Relaxed structures: F-43m ZnTe(100) on Fm-3m NiO(100)

2 cells of ZnTe(100) on 2 of NiO(100), with [001] along [01-1]; the film is strained by −3.5% and −3.7% in the plane and +4.0% along its normal. The learned potential PET-MAD placed the film on the substrate, for up to three pairs of terminations. DFT then relaxed up to 6 Å on each side of the interface, with the rest of the substrate held and the rest of the film rigid, and the same atoms of each slab alone.

The interface (36 Ni, 36 O, 12 Te and 12 Zn atoms), relaxed in r2SCAN+rVV10:
96
Lattice="0 5.8625 0 -5.8727 0 0 0 0 50.4" pbc="T T F"
O -4.407 1.442 7.276
O -1.47 1.442 7.276
Ni -2.939 2.907 7.291
Ni -0.003 2.907 7.291
O -4.407 4.373 7.276
O -1.471 4.373 7.276
Ni -2.939 5.839 7.288
Ni -0.003 5.839 7.288
Ni -4.407 1.441 9.387
Ni -1.471 1.441 9.387
O -2.939 2.906 9.408
O -0.003 2.906 9.408
Ni -4.407 4.372 9.387
Ni -1.471 4.372 9.387
O -2.938 5.838 9.405
O -0.002 5.838 9.405
O -4.405 1.441 11.508
O -1.469 1.441 11.508
Ni -2.937 2.906 11.49
Ni -0.001 2.906 11.49
O -4.406 4.372 11.508
O -1.469 4.372 11.508
Ni -2.938 5.838 11.489
Ni -0.001 5.838 11.489
Ni -4.404 1.44 13.6
Ni -1.468 1.44 13.6
O -2.936 2.906 13.6
O 0 2.906 13.6
Ni -4.404 4.371 13.6
Ni -1.468 4.371 13.6
O -2.936 5.837 13.6
O 0 5.837 13.6
O -4.404 1.445 15.674
O -1.468 1.445 15.674
Ni -2.936 2.911 15.674
Ni 0 2.911 15.674
O -4.404 4.376 15.674
O -1.468 4.376 15.674
Ni -2.936 5.842 15.674
Ni 0 5.842 15.674
Ni -4.404 1.45 17.748
Ni -1.468 1.45 17.748
O -2.936 2.916 17.748
O 0 2.916 17.748
Ni -4.404 4.382 17.748
Ni -1.468 4.382 17.748
O -2.936 5.847 17.748
O 0 5.847 17.748
O -4.404 1.451 19.842
O -1.467 1.452 19.833
Ni -5.87 2.915 19.845
Ni -2.937 2.915 19.835
O -4.404 4.383 19.832
O -1.467 4.382 19.831
Ni -5.87 5.85 19.836
Ni -2.937 5.85 19.845
O -5.857 -0.001 21.921
O -2.946 0.001 21.935
Ni -4.403 1.456 21.941
Ni -1.466 1.455 21.934
O -5.859 2.909 21.936
O -2.949 2.904 21.921
Ni -4.403 4.387 21.932
Ni -1.467 4.386 21.899
O -1.466 4.391 23.895
O -1.467 1.46 23.961
Ni -2.904 2.964 23.962
O -4.403 4.391 23.96
Ni -0.031 5.825 23.965
O -4.404 1.458 24.12
Ni -0.033 2.96 24.073
Ni -2.901 5.818 24.073
Zn -4.4 1.452 26.134
Te -0.186 3.108 26.991
Te -2.742 5.656 26.99
Zn -1.463 1.449 28.603
Zn -4.399 4.38 28.605
Te -2.94 2.906 30.198
Te -5.86 5.854 30.198
Zn -4.4 1.449 31.78
Zn -1.464 4.38 31.78
Te -5.868 2.914 33.362
Te -2.932 5.846 33.362
Zn -1.464 1.449 34.945
Zn -4.4 4.38 34.945
Te -2.932 2.914 36.527
Te -5.868 5.846 36.527
Zn -4.4 1.449 38.11
Zn -1.464 4.38 38.11
Te -0.009 2.924 39.692
Te -2.919 5.833 39.695
Zn -1.464 1.449 41.289
Zn -4.404 4.378 41.288
Te -5.629 0.221 42.933
Te -3.167 2.679 42.933
Zn -1.462 4.382 42.988

The strained slab of F-43m ZnTe(100) alone (12 Te and 12 Zn atoms), relaxed in r2SCAN+rVV10:
24
Lattice="0 5.8625 0 -5.8727 0 0 0 0 30.24" pbc="T T F"
Zn -4.405 1.448 7.082
Te -0.237 3.152 7.134
Te -2.699 5.606 7.127
Zn -1.466 1.443 8.771
Zn -4.399 4.375 8.772
Te -2.943 2.899 10.372
Te -5.856 5.854 10.373
Zn -4.4 1.446 11.95
Zn -1.464 4.377 11.95
Te -5.868 2.911 13.533
Te -2.932 5.842 13.533
Zn -1.464 1.446 15.115
Zn -4.4 4.377 15.115
Te -2.932 2.911 16.698
Te -5.868 5.842 16.698
Zn -4.4 1.446 18.28
Zn -1.464 4.377 18.28
Te -0.009 2.921 19.862
Te -2.919 5.83 19.865
Zn -1.464 1.446 21.46
Zn -4.404 4.375 21.458
Te -5.629 0.218 23.103
Te -3.167 2.676 23.104
Zn -1.462 4.378 23.159

The interface (36 Ni, 36 O, 12 Te and 12 Zn atoms), relaxed in r2SCAN+rVV10:
96
Lattice="0 5.8625 0 -5.8727 0 0 0 0 53.76" pbc="T T F"
O -4.407 1.442 7.182
O -1.47 1.442 7.182
Ni -2.939 2.907 7.196
Ni -0.003 2.907 7.196
O -4.407 4.373 7.182
O -1.471 4.373 7.182
Ni -2.939 5.839 7.194
Ni -0.003 5.839 7.194
Ni -4.407 1.441 9.292
Ni -1.471 1.441 9.292
O -2.939 2.906 9.314
O -0.003 2.906 9.314
Ni -4.407 4.372 9.293
Ni -1.471 4.372 9.293
O -2.938 5.838 9.311
O -0.002 5.838 9.311
O -4.405 1.441 11.414
O -1.469 1.441 11.414
Ni -2.937 2.906 11.396
Ni -0.001 2.906 11.396
O -4.406 4.372 11.414
O -1.469 4.372 11.414
Ni -2.938 5.838 11.395
Ni -0.001 5.838 11.395
Ni -4.404 1.44 13.505
Ni -1.468 1.44 13.505
O -2.936 2.906 13.505
O 0 2.906 13.505
Ni -4.404 4.371 13.505
Ni -1.468 4.371 13.505
O -2.936 5.837 13.505
O 0 5.837 13.505
O -4.404 1.445 15.58
O -1.468 1.445 15.58
Ni -2.936 2.911 15.58
Ni 0 2.911 15.58
O -4.404 4.376 15.58
O -1.468 4.376 15.58
Ni -2.936 5.842 15.58
Ni 0 5.842 15.58
Ni -4.404 1.45 17.654
Ni -1.468 1.45 17.654
O -2.936 2.916 17.654
O 0 2.916 17.654
Ni -4.404 4.382 17.654
Ni -1.468 4.382 17.654
O -2.936 5.847 17.654
O 0 5.847 17.654
O -4.405 1.452 19.739
O -1.466 1.451 19.74
Ni -5.872 2.916 19.746
Ni -2.936 2.916 19.742
O -4.404 4.381 19.74
O -1.467 4.381 19.739
Ni -5.872 5.847 19.743
Ni -2.936 5.848 19.742
Ni -4.403 1.453 21.838
Ni -1.465 1.453 21.838
O -5.87 2.915 21.838
O -2.935 2.915 21.823
Ni -4.404 4.382 21.838
Ni -1.464 4.381 21.834
O -5.87 5.847 21.823
O -2.934 5.846 21.819
Ni -5.87 0.001 23.879
O -4.397 1.457 23.889
O -1.47 1.457 23.89
Ni -5.865 2.922 23.922
Ni -2.936 2.932 23.879
O -4.399 4.395 23.891
O -1.469 4.397 23.876
Ni -2.934 5.861 23.876
Te -0.481 3.328 26.946
Zn -1.357 2.06 28.919
Zn -5.089 4.202 28.922
Te -0.292 0.217 30.429
Te -3.241 3.134 30.423
Zn -4.709 1.683 32.035
Zn -1.805 4.641 32.022
Te -3.255 0.23 33.607
Te -0.319 3.161 33.607
Zn -1.787 1.696 35.189
Zn -4.723 4.627 35.189
Te -0.319 0.23 36.772
Te -3.255 3.161 36.772
Zn -4.723 1.696 38.354
Zn -1.787 4.627 38.354
Te -3.255 0.23 39.936
Te -0.319 3.161 39.936
Zn -1.774 1.712 41.512
Zn -4.74 4.612 41.513
Te -0.316 0.237 43.108
Te -3.252 3.163 43.108
Zn -4.339 1.32 44.591
Zn -2.168 5.02 44.586
Te -3.265 0.223 46.54

The strained slab of F-43m ZnTe(100) alone (12 Te and 12 Zn atoms), relaxed in r2SCAN+rVV10:
24
Lattice="0 5.8625 0 -5.8727 0 0 0 0 33.6" pbc="T T F"
Te -0.322 3.162 7.03
Zn -1.405 2.077 8.983
Zn -5.106 4.242 8.983
Te -0.32 0.228 10.464
Te -3.256 3.158 10.465
Zn -4.707 1.674 12.058
Zn -1.801 4.637 12.059
Te -3.253 0.226 13.636
Te -0.317 3.157 13.636
Zn -1.785 1.692 15.219
Zn -4.721 4.623 15.219
Te -0.317 0.226 16.801
Te -3.253 3.157 16.801
Zn -4.721 1.692 18.383
Zn -1.785 4.623 18.383
Te -3.253 0.226 19.966
Te -0.317 3.157 19.966
Zn -1.771 1.708 21.541
Zn -4.738 4.608 21.542
Te -0.314 0.233 23.138
Te -3.25 3.159 23.137
Zn -4.336 1.316 24.62
Zn -2.166 5.016 24.615
Te -3.263 0.219 26.57
